Relaxed surfaces of ZnTiC2V2 (P-6m2)

Miller indices refer to the conventional cell with roughly a = 3.0 Å, c = 17.8 Å. A slab's termination, or an adsorbate's site, needn't be the most stable one. Unless it was free, the lattice is the bulk crystal's, which may come from another functional.

A (0001) slab (4 C, 2 Ti, 4 V and 2 Zn atoms), relaxed in r2SCAN with the first 5 atoms held:
12
Lattice="2.9852 0 0 -1.4926 2.5852 0 0 0 30.227" pbc="T T F"
V 1.493 0.862 11.855
Zn 0 0 13.99
V 1.493 0.862 16.124
C 0 1.723 17.083
V 0 0 18.32
Ti 0 1.723 7.361
C 1.493 0.862 8.439
V 0 0 9.663
C 0 1.723 10.892
C 1.493 0.862 19.526
Ti 0 1.723 20.643
Zn 0 0 22.786

A (0001) slab (4 C, 2 Ti, 4 V and 2 Zn atoms), relaxed in r2SCAN with the first 5 atoms held:
12
Lattice="2.9852 0 0 -1.4926 2.5852 0 0 0 30.3408" pbc="T T F"
V 0 0 11.681
C 1.493 0.862 12.885
Ti 0 1.723 13.99
Zn 0 0 16.237
Ti 0 1.723 18.485
Zn 0 0 7.431
V 1.493 0.862 9.484
C 0 1.723 10.443
C 1.493 0.862 19.592
V 0 0 20.781
C 0 1.723 22.047
V 1.493 0.862 22.964
